Relaxed crystal structures

Cu10Mn2Sb4S13 (I-42m), relaxed in HSE06:
{"group": "I-42m", "cell": {"a": 10.382, "c": 10.758}, "sites": [["Cu", "4d", 0, 0.5, 0.25], ["Cu", "8f", 0.2224, 0, 0], ["Cu", "8g", 0.2579, 0, 0.5], ["Mn", "4e", 0, 0, 0.2247], ["Sb", "8i", 0.2321, 0.2321, 0.2431], ["S", "2a", 0, 0, 0], ["S", "8i", 0.1227, 0.1227, 0.63], ["S", "16j", 0.1126, 0.3622, 0.8827]]}

SrCu10MnSb4S13 (Fmm2), relaxed in HSE06:
{"group": "Fmm2", "cell": {"a": 14.759, "b": 14.357, "c": 11.288}, "sites": [["Cu", "8b", 0.25, 0.25, 0.25], ["Cu", "16e", 0.1076, 0.1115, 0.9935], ["Cu", "16e", 0.1339, 0.1378, 0.5028], ["Sr", "4a", 0, 0, 0.2139], ["Mn", "4a", 0, 0, 0.7468], ["Sb", "8d", 0.2354, 0, 0.2518], ["Sb", "8c", 0, 0.2285, 0.7541], ["S", "4a", 0, 0, 0.9579], ["S", "8d", 0.1303, 0, 0.6229], ["S", "8c", 0, 0.1402, 0.3912], ["S", "16e", 0.2346, 0.1277, 0.8845], ["S", "16e", 0.1253, 0.2271, 0.1261]]}

RbCu10MnSb4S12Cl (Fmm2), relaxed in HSE06:
{"group": "Fmm2", "cell": {"a": 14.773, "b": 14.8, "c": 11.225}, "sites": [["Cu", "8b", 0.25, 0.25, 0.25], ["Cu", "16e", 0.0956, 0.1582, 0.9588], ["Cu", "16e", 0.1325, 0.1391, 0.5061], ["Rb", "4a", 0, 0, 0.1791], ["Mn", "4a", 0, 0, 0.7105], ["Sb", "8d", 0.2343, 0, 0.2592], ["Sb", "8c", 0, 0.2402, 0.7739], ["Cl", "4a", 0, 0, 0.9196], ["S", "8d", 0.1392, 0, 0.6162], ["S", "8c", 0, 0.1259, 0.3938], ["S", "16e", 0.2337, 0.1296, 0.885], ["S", "16e", 0.1219, 0.2319, 0.1314]]}

RbCu9ZnMnSb4S13 (C2), relaxed in HSE06:
{"group": "I2", "cell": {"a": 10.377, "b": 11.346, "c": 10.335, "beta": 91.97}, "sites": [["Rb", "2a", 0, 0.2294, 0], ["Mn", "2a", 0, 0.7452, 0], ["S", "2a", 0, 0.955, 0], ["Zn", "2b", 0, 0.2553, 0.5], ["Cu", "2b", 0, 0.7547, 0.5], ["Cu", "4c", 1.0008, 0.9975, 0.7834], ["Cu", "4c", 0.2165, 0.9956, 0.0045], ["Cu", "4c", 0.9939, 0.5034, 0.7226], ["Cu", "4c", 0.2753, 0.5013, 0.003], ["Sb", "4c", 0.2427, 0.2448, 0.7664], ["Sb", "4c", 0.2199, 0.7526, 0.2264], ["S", "4c", 0.127, 0.6185, 0.8708], ["S", "4c", 0.1602, 0.4027, 0.1596], ["S", "4c", 0.1068, 0.8861, 0.6408], ["S", "4c", 0.3571, 0.8839, 0.8906], ["S", "4c", 0.8988, 0.1296, 0.6473], ["S", "4c", 0.3528, 0.1293, 0.0975]]}

BaCu10MnSb4S13 (Fmm2), relaxed in HSE06:
{"group": "Fmm2", "cell": {"a": 14.867, "b": 14.262, "c": 11.402}, "sites": [["Cu", "8b", 0.25, 0.25, 0.251], ["Cu", "16e", 0.1072, 0.111, 0.9923], ["Cu", "16e", 0.1359, 0.1406, 0.5034], ["Ba", "4a", 0, 0, 0.2202], ["Mn", "4a", 0, 0, 0.7434], ["Sb", "8d", 0.2385, 0, 0.252], ["Sb", "8c", 0, 0.2255, 0.751], ["S", "4a", 0, 0, 0.9526], ["S", "8d", 0.1298, 0, 0.6213], ["S", "8c", 0, 0.1515, 0.3997], ["S", "16e", 0.2335, 0.1279, 0.8853], ["S", "16e", 0.1258, 0.2236, 0.1295]]}

BaCu10MnSb4S13 (Fmm2), relaxed in r2SCAN:
{"group": "Fmm2", "cell": {"a": 14.741, "b": 14.096, "c": 11.326}, "sites": [["Cu", "8b", 0.25, 0.25, 0.251], ["Cu", "16e", 0.1063, 0.112, 0.9918], ["Cu", "16e", 0.1354, 0.1394, 0.5045], ["Ba", "4a", 0, 0, 0.2188], ["Mn", "4a", 0, 0, 0.7398], ["Sb", "8d", 0.2369, 0, 0.2516], ["Sb", "8c", 0, 0.2225, 0.7545], ["S", "4a", 0, 0, 0.9488], ["S", "8d", 0.1291, 0, 0.618], ["S", "8c", 0, 0.1506, 0.4037], ["S", "16e", 0.234, 0.1295, 0.888], ["S", "16e", 0.1272, 0.2246, 0.129]]}

RbCu9MgMnSb4S13 (C2), relaxed in HSE06:
{"group": "I2", "cell": {"a": 10.429, "b": 11.344, "c": 10.405, "beta": 91.85}, "sites": [["Rb", "2a", 0, 0.2261, 0], ["Mn", "2a", 0, 0.7431, 0], ["S", "2a", 0, 0.9524, 0], ["Mg", "2b", 0, 0.2552, 0.5], ["Cu", "2b", 0, 0.753, 0.5], ["Cu", "4c", -0.0031, 0.9926, 0.7846], ["Cu", "4c", 0.2148, 0.9965, 0.0039], ["Cu", "4c", 0.9929, 0.5034, 0.7248], ["Cu", "4c", 0.2757, 0.5023, 0.0034], ["Sb", "4c", 0.2449, 0.2474, 0.7682], ["Sb", "4c", 0.2197, 0.753, 0.2303], ["S", "4c", 0.1282, 0.6195, 0.8704], ["S", "4c", 0.1582, 0.4014, 0.1557], ["S", "4c", 0.1041, 0.8869, 0.639], ["S", "4c", 0.3532, 0.8878, 0.8862], ["S", "4c", 0.8959, 0.1275, 0.6537], ["S", "4c", 0.3534, 0.1275, 0.0968]]}

RbCu9HgMnSb4S13 (C2), relaxed in HSE06:
{"group": "I2", "cell": {"a": 10.462, "b": 11.388, "c": 10.47, "beta": 91.79}, "sites": [["Rb", "2a", 0, 0.2226, 0], ["Mn", "2a", 0, 0.7428, 0], ["S", "2a", 0, 0.9511, 0], ["Hg", "2b", 0, 0.2533, 0.5], ["Cu", "2b", 0, 0.7522, 0.5], ["Cu", "4c", 0.9971, 0.9886, 0.7851], ["Cu", "4c", 0.2142, 0.997, 0.0059], ["Cu", "4c", 0.9931, 0.5087, 0.728], ["Cu", "4c", 0.271, 0.4971, 0.0032], ["Sb", "4c", 0.2441, 0.2497, 0.7672], ["Sb", "4c", 0.2213, 0.7529, 0.2318], ["S", "4c", 0.1299, 0.6218, 0.8718], ["S", "4c", 0.1531, 0.3989, 0.1553], ["S", "4c", 0.1043, 0.8859, 0.6379], ["S", "4c", 0.3508, 0.8951, 0.8812], ["S", "4c", 0.8899, 0.1195, 0.6559], ["S", "4c", 0.3533, 0.1278, 0.0973]]}

RbCu9HgMnSb4S13 (P1), relaxed in HSE06:
{"group": "P1", "cell": {"a": 10.466, "b": 9.238, "c": 10.478, "alpha": 56.66, "beta": 91.66, "gamma": 56.72}, "sites": [["Rb", "1a", 0.7715, 0.4449, 0.7707], ["Mn", "1a", 0.274, 0.4866, 0.2746], ["S", "1a", 0.0506, 0.9018, 0.0508], ["Hg", "1a", 0.7477, 0.5079, 0.248], ["Cu", "1a", 0.2504, 0.5044, 0.7481], ["Cu", "1a", 0.0137, 0.9692, 0.8015], ["Cu", "1a", 0.0121, 0.9841, 0.2237], ["Cu", "1a", 0.2148, 1.0001, 0.007], ["Cu", "1a", 0.7927, 0.9878, 1.0027], ["Cu", "1a", 0.4812, 0.0225, 0.2165], ["Cu", "1a", 0.4978, 0.0151, 0.7627], ["Cu", "1a", 0.7728, 0.9948, 0.504], ["Cu", "1a", 0.2297, 0.9981, 0.4965], ["Sb", "1a", 0.9969, 0.4992, 0.5202], ["Sb", "1a", 0.5083, 0.4992, 0.9852], ["Sb", "1a", 0.4751, 0.494, 0.4852], ["Sb", "1a", 0.0177, 0.5196, 0.0061], ["S", "1a", 0.5068, 0.2455, 0.25], ["S", "1a", 0.248, 0.2455, 0.5054], ["S", "1a", 0.7481, 0.7976, 0.7494], ["S", "1a", 0.441, 0.8004, 0.4388], ["S", "1a", 0.2221, 0.7714, 0.752], ["S", "1a", 0.0122, 0.773, 0.4763], ["S", "1a", 0.456, 0.7902, 0.9887], ["S", "1a", 0.7544, 0.7903, 0.2279], ["S", "1a", 0.7755, 0.2332, 0.5405], ["S", "1a", 0.9888, 0.2461, 0.2211], ["S", "1a", 0.2234, 0.2614, 0.9676], ["S", "1a", 0.523, 0.2483, 0.7798]]}

TlCu9MgMnSb4S13 (C2), relaxed in HSE06:
{"group": "I2", "cell": {"a": 10.381, "b": 11.288, "c": 10.388, "beta": 91.23}, "sites": [["Tl", "2a", 0, 0.2218, 0], ["Mn", "2a", 0, 0.7364, 0], ["S", "2a", 0, 0.9448, 0], ["Mg", "2b", 0, 0.2534, 0.5], ["Cu", "2b", 0, 0.7532, 0.5], ["Cu", "4c", 0.9973, 0.9952, 0.7874], ["Cu", "4c", 0.2114, 1.0006, 0.003], ["Cu", "4c", 0.9931, 0.503, 0.727], ["Cu", "4c", 0.2726, 0.5026, 0.0028], ["Sb", "4c", 0.2404, 0.2491, 0.7717], ["Sb", "4c", 0.2236, 0.7552, 0.235], ["S", "4c", 0.1305, 0.6186, 0.8674], ["S", "4c", 0.1443, 0.3941, 0.1423], ["S", "4c", 0.1047, 0.887, 0.6388], ["S", "4c", 0.3536, 0.8877, 0.8867], ["S", "4c", 0.8928, 0.1234, 0.6522], ["S", "4c", 0.3551, 0.1243, 0.0989]]}

KCu9MgMnSb4S13 (C2), relaxed in HSE06:
{"group": "I2", "cell": {"a": 10.415, "b": 11.267, "c": 10.405, "beta": 91.46}, "sites": [["K", "2a", 0, 0.2182, 0], ["Mn", "2a", 0, 0.7449, 0], ["S", "2a", 0, 0.9552, 0], ["Mg", "2b", 0, 0.2531, 0.5], ["Cu", "2b", 0, 0.7516, 0.5], ["Cu", "4c", 0.9963, 0.9919, 0.7838], ["Cu", "4c", 0.2157, 0.9961, 0.0042], ["Cu", "4c", 0.9926, 0.5031, 0.7287], ["Cu", "4c", 0.272, 0.5025, 0.003], ["Sb", "4c", 0.2423, 0.2475, 0.7705], ["Sb", "4c", 0.2228, 0.7564, 0.2339], ["S", "4c", 0.1287, 0.6212, 0.8696], ["S", "4c", 0.1474, 0.395, 0.1446], ["S", "4c", 0.1051, 0.8864, 0.6379], ["S", "4c", 0.3543, 0.8871, 0.8853], ["S", "4c", 0.8929, 0.125, 0.6528], ["S", "4c", 0.3546, 0.1251, 0.0994]]}
